Relaxed surfaces of MgC2 (P42/mnm)

Miller indices refer to the conventional cell with roughly a = 4.0 Å, c = 5.0 Å. A slab's termination, or an adsorbate's site, needn't be the most stable one. Unless it was free, the lattice is the bulk crystal's, which may come from another functional.

A (320) slab (40 C and 20 Mg atoms), relaxed in r2SCAN with the first 20 atoms held:
60
Lattice="4.9345 0 0 0 14.1921 0 0 0 25.4237" pbc="T T F"
C 2.467 4.977 10.679
Mg 2.467 7.096 11.103
C 2.467 9.215 11.527
Mg 0 9.825 11.649
C 0 12.677 11.584
C 0 6.974 11.713
C 2.467 10.436 11.771
Mg 2.467 12.555 12.195
C 2.467 0.481 12.619
Mg 0 1.092 12.741
C 0 3.943 12.676
C 0 12.432 12.805
C 2.467 1.702 12.863
Mg 2.467 3.821 13.286
C 2.467 5.94 13.71
Mg 0 6.55 13.832
C 0 9.402 13.768
C 0 3.699 13.897
C 2.467 7.161 13.954
Mg 2.467 9.279 14.378
C 2.467 3.344 6.691
C 2.467 2.345 7.446
Mg 0 2.661 7.5
C 0 5.846 7.923
Mg 2.467 5.091 8.021
C 0 4.647 8.264
C 2.467 7.221 8.299
C 2.467 8.463 8.389
Mg 0 7.951 8.492
C 0 11.215 8.921
Mg 2.467 10.42 9.245
C 0 1.546 9.344
C 0 10.022 9.288
C 2.467 12.529 9.476
Mg 0 13.299 9.537
Mg 2.467 1.692 9.587
C 2.467 13.768 9.566
C 2.467 3.78 10.327
C 0 7.219 10.499
C 0 1.442 10.585
Mg 0 4.635 10.589
C 2.467 11.459 14.787
C 0 0.42 14.954
C 0 9.03 14.954
Mg 0 12.42 14.993
Mg 2.467 0.676 15.107
C 2.467 12.655 15.144
C 0 1.377 15.756
C 2.467 2.655 15.856
C 0 6.105 15.951
Mg 0 3.533 16.086
C 2.467 3.867 16.128
Mg 2.467 5.946 16.379
C 0 5.67 17.125
C 2.467 7.933 17.075
Mg 0 8.547 17.052
C 2.467 9.174 17.051
Mg 2.467 11.272 17.13
C 0 11.735 17.099
C 0 10.674 17.766

A (103) slab (28 C and 14 Mg atoms), relaxed in r2SCAN with the first 18 atoms held:
42
Lattice="3.9362 0 0 0 12.7981 0 0 0 26.4613" pbc="T T F"
C 2.408 3.312 11.124
C 3.496 9.711 11.124
Mg 0 1.903 11.713
Mg 1.968 8.302 11.713
C 1.528 0.493 12.302
C 0.44 6.892 12.302
C 3.496 6.08 12.642
C 2.408 12.479 12.642
Mg 1.968 4.67 13.231
Mg 0 11.069 13.231
C 0.44 3.26 13.82
C 1.528 9.659 13.82
C 3.496 2.448 14.159
C 2.408 8.847 14.159
Mg 1.968 1.038 14.748
Mg 0 7.437 14.748
C 1.528 6.027 15.337
C 0.44 12.426 15.337
C 2.144 10.747 6.798
Mg 0.256 11.612 7.111
C 2.804 9.924 7.457
C 0.06 0.137 8.73
Mg 3.698 8.683 8.966
C 1.594 7.612 9.29
C 2.472 6.772 9.558
C 3.774 0.739 9.796
Mg 1.83 12.206 10.238
Mg 3.654 5.235 10.455
C 0.481 10.46 10.724
C 1.479 4.055 10.75
C 2.449 5.279 15.738
C 3.447 11.684 15.711
Mg 1.686 10.503 16.006
Mg 3.799 3.532 16.223
C 1.805 2.201 16.665
C 0.504 8.966 16.903
C 3.562 8.127 17.171
Mg 1.73 7.056 17.495
C 2.029 2.803 17.731
C 0.836 5.815 19.005
Mg 2.224 4.127 19.351
C 0.176 4.991 19.664

A (201) slab (24 C and 12 Mg atoms), relaxed in r2SCAN with the first 16 atoms held:
36
Lattice="3.9362 0 0 0 10.6251 0 0 0 27.0201" pbc="T T F"
Mg 0 3.125 11.225
C 2.408 8.275 11.634
C 0.44 5.58 11.73
Mg 1.968 0.104 12.139
C 3.496 5.254 12.548
C 1.528 2.559 12.644
Mg 0 7.709 13.053
C 2.408 2.233 13.462
C 0.44 10.163 13.558
Mg 1.968 4.688 13.967
C 3.496 9.837 14.376
C 1.528 7.143 14.472
Mg 0 1.667 14.881
C 2.408 6.816 15.29
C 0.44 4.122 15.386
Mg 1.968 9.271 15.795
C 2.91 8.69 7.788
C 2.767 9.932 7.757
Mg 0.878 9.015 8.736
Mg 2.531 1.091 8.877
C 2.57 3.134 9.306
C 2.485 4.328 9.63
C 0.699 0.568 10.028
Mg 2.224 6.141 10.624
C 1.603 8.338 10.684
C 3.714 0.575 10.868
C 1.746 1.196 16.152
C 3.571 4.058 16.336
Mg 0.256 6.256 16.396
C 2.668 1.203 16.992
C 0.517 8.068 17.39
C 0.602 9.263 17.714
Mg 0.563 0.68 18.144
Mg 2.846 3.381 18.284
C 0.942 3.706 19.232
C 0.799 2.465 19.263

A (210) slab (24 C and 12 Mg atoms), relaxed in r2SCAN with the first 14 atoms held:
36
Lattice="4.9345 0 0 0 8.8016 0 0 0 24.7892" pbc="T T F"
C 0 0.683 10.588
C 2.467 2.93 10.681
Mg 0 3.521 10.877
C 2.467 4.111 11.074
C 0 6.358 11.167
Mg 2.467 6.161 11.758
C 0 5.964 12.348
C 2.467 8.211 12.441
Mg 0 0 12.638
C 2.467 0.591 12.835
C 0 2.837 12.927
Mg 2.467 2.64 13.518
C 0 2.444 14.109
C 2.467 4.69 14.201
C 2.467 1.441 7.144
C 2.467 2.661 7.433
Mg 0 2.084 7.568
C 0 5.223 8.399
C 0 3.99 8.598
Mg 2.467 4.46 8.608
C 2.467 6.518 9.077
Mg 0 7.243 9.226
C 2.467 7.738 9.308
C 0 0.918 9.364
Mg 2.467 1.033 9.549
Mg 0 5.636 14.498
C 2.467 5.84 14.694
C 0 7.824 14.724
Mg 2.467 8.049 14.927
C 0 8.662 15.649
C 2.467 1.123 15.916
Mg 0 1.947 16.24
C 2.467 2.323 16.237
C 0 4.838 16.537
Mg 2.467 4.374 16.606
C 0 3.884 17.348

A (321) slab (40 C and 20 Mg atoms), relaxed in r2SCAN with the first 20 atoms held:
60
Lattice="7.4389 0 0 -2.9751 9.6419 0 0 0 25.1054" pbc="T T F"
C 5.336 0.235 10.835
C 3.293 9.086 11.073
C 3.273 5.766 11.424
C 2.083 0.019 11.55
Mg 1.191 7.713 11.487
Mg 4.91 7.713 11.487
C -0.912 6.341 11.901
C 0.02 5.55 12.139
C 0 2.231 12.49
Mg 1.637 4.178 12.553
Mg 5.356 4.178 12.553
C 3.273 6.125 12.616
C 3.254 2.806 12.966
C 4.185 2.015 13.205
Mg 2.083 0.643 13.619
Mg 5.802 0.643 13.619
C 1.191 8.337 13.556
C 0 2.59 13.682
C 4.444 8.912 14.032
C -2.063 8.121 14.271
C 1.09 9.133 7.007
C 6.997 0.179 7.383
C 3.265 0.349 7.441
Mg 2.806 7.914 7.425
Mg 5.128 1.388 7.868
C 4.609 6.928 8.123
Mg -1.418 8.901 8.241
C -0.146 0.909 8.353
C 1.672 6.272 8.441
C -1.925 6.404 8.8
C 5.062 3.05 9.28
Mg 3.312 5.082 9.384
C 1.346 6.91 9.463
Mg -0.306 5.296 9.668
C 1.127 3.718 9.933
C 2.086 2.965 10.178
Mg 0.135 1.558 10.404
C 5.256 3.582 10.393
C -1.044 9.274 10.375
Mg 3.674 1.64 10.739
Mg 3.624 6.534 14.694
C 1.11 8.766 14.719
C 5.201 4.985 14.771
Mg -0.441 6.791 14.926
C 1.268 5.402 15.136
Mg 3.717 3.082 15.522
C 2.191 4.634 15.48
C 5.996 4.465 15.578
C 2.011 1.353 15.69
Mg 0.037 2.925 15.828
C 5.221 1.739 16.237
C 6.215 1.007 16.398
Mg -2.546 9.255 16.534
C 3.45 7.332 16.745
C 1.791 1.921 16.784
Mg 1.195 9.266 16.798
Mg 1.724 6.12 17.24
C -0.892 8.071 17.208
C -0.059 7.17 17.403
C 2.882 8.031 17.614
